Relaxed point defects in HgPtS2 (P21/c)

Each is one defect in a periodic cell, named by the atoms that it adds and removes. Nearby atoms may have rearranged, and its site needn't be the most stable one. Unless it was free, the lattice is the bulk crystal's, which may come from another functional.

One S vacancy (Hg12Pt12S23, charge +2), relaxed in r2SCAN+rVV10:
47
Lattice="8.5186 0 -5.9359 -6.0753 9.1856 0.0263 9.7074 0 5.857" pbc="T T T"
Hg 2.747 8.89 -5.352
S 3.654 6.074 -4.643
S 6.004 3.9 -4.315
Hg 7.294 2.301 -3.107
Pt 4.22 4.561 -2.958
Hg 7.348 6.956 -3.013
Hg 1.143 6.848 -2.928
Pt 4.15 9.101 -2.946
S 14.644 0.702 -1.697
S 8.473 0.757 -1.734
S 8.615 5.379 -1.698
S 2.458 0.769 -1.593
S 2.434 5.276 -1.65
S 4.829 3.027 -1.354
S 10.839 2.967 -1.449
S 4.784 7.554 -1.378
S -1.306 7.61 -1.281
S 10.98 7.747 -1.288
Hg 12.101 0.043 -0.115
Pt 9.073 2.296 -0.091
Pt 15.16 2.297 -0.068
Hg 12.146 4.503 -0.14
Pt 3.019 6.903 -0.062
Pt 3.155 2.34 -0.045
Hg -0.001 4.596 -0.016
Hg 6.137 4.602 -0.041
Pt -3.073 6.855 0.025
Pt 9.196 6.967 -0.042
Hg -0.031 9.18 0.013
S 13.37 1.574 1.243
S 7.397 6.207 1.242
S 7.33 1.567 1.278
S 1.264 6.205 1.284
S 9.664 3.849 1.556
S 3.641 3.872 1.613
S 3.616 8.487 1.588
S -2.591 8.467 1.655
S 9.648 8.498 1.655
Pt 7.946 0.036 2.94
Hg 4.884 2.293 2.932
Hg 10.869 2.261 2.903
Pt 1.809 4.592 2.88
Pt 7.911 4.606 2.882
Hg 4.883 6.924 2.898
Pt 7.829 9.179 2.932
S 6.12 5.325 4.191
S 8.425 3.018 4.547

One S vacancy (Hg12Pt12S23, charge -2), relaxed in r2SCAN+rVV10:
47
Lattice="8.5186 0 -5.9359 -6.0753 9.1856 0.0263 9.7074 0 5.857" pbc="T T T"
S 3.677 6.103 -4.7
S 6.107 3.845 -4.387
Hg 1.392 7.053 -3.059
Pt 4.261 0.026 -2.979
Hg 7.243 2.212 -2.989
Pt 4.341 4.593 -3.048
Hg 7.32 6.913 -3.039
Pt 4.087 8.896 -2.864
S 2.521 5.339 -1.762
S 2.418 0.699 -1.718
S 14.507 0.686 -1.733
S 8.603 5.391 -1.661
S 8.456 0.627 -1.628
S 10.822 2.929 -1.421
S 4.964 3.085 -1.365
S -1.275 7.566 -1.349
S 11.009 7.866 -1.223
S 4.889 7.459 -1.14
Pt 2.95 2.484 -0.283
Pt 9.04 2.261 -0.064
Pt 15.126 2.279 -0.139
Hg 0.402 3.997 -0.109
Hg 12.11 4.512 -0.125
Pt -3.079 6.845 -0.055
Hg 6.12 4.701 0
Pt 3.003 6.795 0.022
Pt 9.199 6.967 -0.032
Hg -0.062 9.143 -0.016
Hg 6.048 9.135 0.113
Hg 1.029 1.261 1.065
S 1.137 6.024 1.178
S 7.234 1.573 1.256
S 13.387 1.631 1.267
S 7.378 6.291 1.303
S 3.514 3.846 1.529
S 9.641 3.882 1.532
S 9.721 8.599 1.574
S -2.649 8.399 1.65
S 3.487 8.39 1.653
Hg 4.716 2.19 2.808
Hg 10.816 2.204 2.805
Pt 1.775 4.578 2.91
Pt 7.876 4.608 2.861
Pt 1.737 9.165 2.938
Hg 4.539 6.784 3.179
S 6.098 5.23 4.2
S 8.346 2.902 4.38

One S vacancy (Hg12Pt12S23, charge -4), loosely relaxed in r2SCAN+rVV10:
47
Lattice="8.5186 0 -5.9359 -6.0753 9.1856 0.0263 9.7074 0 5.857" pbc="T T T"
S 3.565 6.219 -4.718
S 5.945 4.034 -4.49
Hg 7.502 2.344 -3.319
Pt 4.241 4.669 -3.103
Hg 7.356 6.898 -3.065
Hg 1.302 7.023 -2.95
Pt 4.17 8.896 -2.809
S 2.413 0.623 -1.681
S 14.509 0.645 -1.686
S 2.459 5.299 -1.698
S 8.681 5.415 -1.656
S 8.477 0.606 -1.597
S 5.04 3.106 -1.526
S 10.84 2.918 -1.394
S -1.306 7.553 -1.347
S 11.054 7.9 -1.205
S 4.909 7.385 -1.095
Pt 3.144 2.308 -0.269
Pt 15.044 2.332 -0.138
Hg 6.181 4.649 -0.092
Hg 12.041 4.585 -0.12
Pt -3.127 6.882 -0.063
Hg -0.07 9.176 -0.067
Pt 9.051 2.249 -0.034
Pt 2.973 6.792 0.04
Pt 9.236 6.987 -0.021
Hg 6.024 9.122 0.119
Hg 0.364 3.803 0.154
Hg 1.095 1.309 1.127
S 1.122 6.034 1.196
S 7.225 1.573 1.263
S 13.335 1.636 1.286
S 7.375 6.274 1.253
S 3.592 3.78 1.525
S 9.634 3.87 1.581
S 3.469 8.431 1.628
S 9.731 8.61 1.606
S -2.625 8.401 1.657
Hg 4.725 2.151 2.859
Hg 10.802 2.218 2.935
Pt 1.835 4.575 2.912
Pt 7.844 4.635 2.86
Pt 7.858 9.181 2.892
Pt 1.739 9.171 2.953
Hg 4.567 6.83 3.085
S 6.043 5.272 4.168
S 8.276 2.958 4.387

One S vacancy (Hg12Pt12S23, charge -3, atomic moments summing to 0.7 μB), relaxed in r2SCAN+rVV10:
47
Lattice="8.5186 0 -5.9359 -6.0753 9.1856 0.0263 9.7074 0 5.857" pbc="T T T"
S 3.641 6.151 -4.704
S 6.056 3.92 -4.419
Hg 7.306 2.266 -3.07
Pt 4.311 4.627 -3.067
Hg 7.333 6.913 -3.07
Hg 1.355 7.036 -3.018
Pt 4.141 8.907 -2.866
S 2.416 0.657 -1.685
S 14.517 0.669 -1.706
S 2.495 5.318 -1.74
S 8.631 5.405 -1.672
S 8.48 0.625 -1.65
S 10.834 2.927 -1.412
S 4.984 3.086 -1.428
S -1.286 7.546 -1.359
S 11.03 7.885 -1.211
S 4.903 7.437 -1.132
Pt 3.024 2.405 -0.248
Pt 9.046 2.25 -0.065
Pt 15.101 2.3 -0.132
Hg 12.077 4.549 -0.119
Hg 6.14 4.677 -0.051
Pt -3.093 6.851 -0.067
Hg 0.428 3.86 0.034
Pt 2.997 6.795 0.021
Pt 9.211 6.973 -0.037
Hg -0.064 9.147 -0.048
Hg 6.044 9.131 0.113
Hg 0.949 1.294 1.093
S 7.232 1.562 1.248
S 1.137 6.027 1.177
S 13.367 1.633 1.282
S 7.368 6.283 1.263
S 3.561 3.822 1.542
S 9.631 3.86 1.552
S -2.632 8.415 1.625
S 3.48 8.406 1.638
S 9.716 8.595 1.587
Hg 4.736 2.184 2.843
Pt 7.846 4.612 2.845
Pt 13.952 0.005 2.876
Hg 10.797 2.192 2.874
Pt 1.804 4.581 2.912
Pt 1.746 9.174 2.946
Hg 4.565 6.82 3.138
S 6.064 5.241 4.179
S 8.312 2.944 4.381

One S vacancy (Hg12Pt12S23, charge -1, atomic moments summing to 0.8 μB), relaxed in r2SCAN+rVV10:
47
Lattice="8.5186 0 -5.9359 -6.0753 9.1856 0.0263 9.7074 0 5.857" pbc="T T T"
Hg 8.861 0.136 -5.393
S 3.662 6.093 -4.694
S 6.076 3.904 -4.339
Pt 4.077 9.016 -3.053
Hg 7.279 2.299 -3.024
Pt 4.295 4.601 -3.007
Hg 7.263 6.921 -3.006
Hg 1.313 6.98 -2.975
S 2.399 0.619 -1.664
S 8.456 0.684 -1.737
S 14.611 0.714 -1.699
S 2.517 5.331 -1.691
S 8.613 5.413 -1.672
S 10.822 2.93 -1.438
S 4.857 3.041 -1.356
S -1.275 7.551 -1.338
S 4.84 7.662 -1.283
S 11.044 7.838 -1.214
Pt 2.988 2.244 -0.117
Pt 9.066 2.245 -0.084
Pt 15.182 2.305 -0.08
Hg 0.091 4.5 -0.077
Hg 12.097 4.517 -0.136
Pt -3.07 6.818 -0.056
Hg 12.131 0.05 0.026
Hg 6.102 4.635 -0.038
Pt 3.05 6.884 -0.011
Pt 9.211 6.973 -0.023
Hg -0.063 9.165 -0.028
S 7.284 1.547 1.257
S 13.416 1.634 1.294
S 1.251 6.15 1.263
S 7.394 6.219 1.263
S 3.489 3.756 1.557
S 9.677 3.819 1.551
S -2.633 8.418 1.591
S 3.573 8.457 1.642
S 9.691 8.551 1.626
Pt 7.905 0.024 2.943
Hg 4.774 2.214 2.878
Hg 10.858 2.205 2.903
Pt 1.771 4.56 2.899
Pt 7.909 4.576 2.86
Pt 7.865 9.168 2.912
Hg 4.78 6.852 2.977
S 6.104 5.232 4.162
S 8.439 2.968 4.497

One S vacancy (Hg12Pt12S23, charge +1, atomic moments summing to 0.8 μB), relaxed in r2SCAN+rVV10:
47
Lattice="8.5186 0 -5.9359 -6.0753 9.1856 0.0263 9.7074 0 5.857" pbc="T T T"
Hg 2.753 9.04 -5.386
S 3.665 6.085 -4.65
S 6.008 3.889 -4.306
Hg 7.288 2.292 -3.081
Pt 4.217 4.563 -2.958
Hg 7.313 6.938 -3.004
Pt 4.149 9.107 -3.036
Hg 1.174 6.876 -2.95
S 8.479 0.721 -1.762
S 14.646 0.7 -1.698
S 2.438 5.296 -1.655
S 8.613 5.372 -1.698
S 2.448 0.716 -1.617
S 10.839 2.952 -1.442
S 4.783 7.601 -1.374
S 4.793 3.013 -1.346
S -1.293 7.576 -1.312
S 11.012 7.764 -1.263
Hg 12.107 0.032 -0.093
Pt 9.074 2.263 -0.097
Pt 15.164 2.293 -0.07
Hg 12.126 4.513 -0.128
Pt 3.112 2.29 -0.047
Hg -0.012 4.596 -0.025
Hg 6.105 4.605 -0.045
Pt -3.069 6.835 -0.01
Pt 3.021 6.901 -0.046
Pt 9.197 6.951 -0.049
Hg -0.032 9.155 -0.006
S 13.378 1.573 1.248
S 7.395 6.193 1.239
S 7.319 1.545 1.262
S 1.256 6.189 1.286
S 3.606 3.832 1.599
S 9.665 3.823 1.551
S -2.573 8.451 1.61
S 3.608 8.477 1.601
S 9.656 8.505 1.628
Pt 7.944 0.029 2.944
Hg 10.863 2.235 2.903
Hg 4.865 2.27 2.926
Pt 1.794 4.564 2.877
Pt 7.903 4.581 2.87
Hg 4.863 6.899 2.908
Pt 7.84 9.159 2.916
S 6.11 5.285 4.176
S 8.432 3 4.54

One S vacancy (Hg32Pt32S63), relaxed in r2SCAN+rVV10:
127
Lattice="-1.1888 9.1856 -11.7929 1.1888 9.1856 11.7929 12.1506 9.1856 -0.0526" pbc="T T T"
Pt 8.044 16.173 -11.799
Hg -0.739 9.468 -11.327
S 6.198 15.377 -10.56
S 2.308 12.921 -10.206
Pt 0.576 9.157 -8.96
Hg 3.612 11.41 -8.874
Pt 6.719 13.785 -8.91
Hg 9.788 16.122 -8.901
S 10.979 19.118 -7.67
S 4.925 14.477 -7.595
S 7.263 12.195 -7.271
S 7.258 16.77 -7.257
S 1.169 7.684 -7.247
S 1.174 12.167 -7.231
Hg 8.548 13.755 -5.967
Hg 8.51 18.358 -5.962
Pt 11.552 20.642 -5.974
Pt -0.585 6.91 -5.925
Hg 2.444 9.214 -5.904
Pt 5.493 11.476 -5.938
Hg 2.433 13.763 -5.929
Pt 5.477 16.052 -5.942
S 9.806 15.333 -4.653
S 9.763 19.935 -4.658
S 3.727 10.761 -4.597
S 3.694 15.335 -4.621
S -0.021 3.849 -4.253
S -0.033 8.474 -4.27
S 6.059 8.452 -4.279
S -0.027 13.022 -4.275
S 6.062 13.053 -4.303
S 6.047 17.633 -4.31
Hg 1.215 6.889 -2.966
Pt 4.278 9.168 -2.966
Hg 1.227 11.454 -2.957
Hg 7.332 11.48 -2.996
Pt 4.269 13.75 -2.99
Pt 10.355 13.77 -2.993
Hg 7.32 16.063 -3.016
Pt 4.263 18.32 -2.987
Pt 10.33 18.367 -3.007
Hg 7.294 20.669 -2.96
Pt 10.378 22.989 -2.989
Hg 1.159 16.025 -2.865
S 2.492 9.882 -1.653
S 8.591 9.92 -1.665
S 2.489 14.428 -1.655
S 8.566 14.494 -1.69
S 2.439 18.981 -1.698
S 8.55 19.076 -1.685
S 2.446 5.312 -1.636
S 8.666 23.768 -1.638
S 4.842 16.748 -1.353
S 10.895 16.797 -1.362
S 10.898 21.378 -1.364
S 4.832 7.59 -1.325
S 4.84 12.178 -1.344
S 10.899 12.188 -1.348
Pt 9.108 20.662 -0.055
Hg 12.133 22.974 -0.059
Hg 0.013 4.584 -0.019
Hg 6.06 4.586 -0.026
Pt 3.046 6.879 -0.004
Hg 0.004 9.188 -0.004
Hg 6.092 9.183 -0.026
Pt 3.057 11.466 -0.02
Pt 9.108 11.502 -0.027
Hg 6.084 13.767 -0.04
Pt 3.056 16.032 -0.042
Pt 9.111 16.077 -0.049
Hg 6.082 18.344 -0.044
Pt 2.975 20.518 -0.03
S 1.256 6.161 1.304
S 1.272 10.761 1.297
S 7.329 10.775 1.288
S 1.273 15.338 1.285
S 7.322 15.361 1.266
S 7.324 19.941 1.263
S 3.611 8.466 1.621
S 9.719 8.559 1.645
S 3.615 13.05 1.618
S 9.664 13.104 1.59
S 3.565 17.648 1.569
S 9.671 17.654 1.591
S 9.684 22.239 1.578
Hg 10.947 11.526 2.85
Pt 1.769 4.527 2.913
Hg 4.864 6.876 2.908
Pt 1.827 9.179 2.935
Pt 7.898 9.2 2.931
Hg 4.859 11.48 2.939
Pt 1.834 13.776 2.93
Pt 7.882 13.793 2.92
Hg 4.827 16.084 2.919
Hg 10.93 16.08 2.899
Pt 7.885 18.363 2.904
Hg 10.936 20.659 2.888
S 6.109 9.904 4.247
S 6.095 14.504 4.229
S 12.179 14.498 4.207
S 6.112 19.071 4.232
S 12.193 19.08 4.194
S 12.202 23.691 4.182
S 8.442 16.779 4.543
S 2.381 7.595 4.574
S 2.382 12.2 4.581
S 8.448 12.22 4.568
Hg 9.715 18.347 5.844
Pt 0.6 6.891 5.896
Hg 3.638 9.163 5.887
Pt 0.6 11.469 5.89
Pt 6.673 11.482 5.89
Hg 3.637 13.772 5.896
Hg 9.701 13.796 5.883
Pt 6.679 16.056 5.882
S 4.891 10.743 7.196
S 4.904 15.34 7.212
S 10.986 15.371 7.172
S 10.977 19.908 7.151
S 1.186 8.441 7.564
S 7.207 13.052 7.552
Hg 2.372 11.402 8.83
Hg 8.561 16.119 8.838
Pt 5.403 13.742 8.865
Pt 11.603 18.413 8.854
S 5.906 12.149 10.503
S 12.288 17.062 10.64
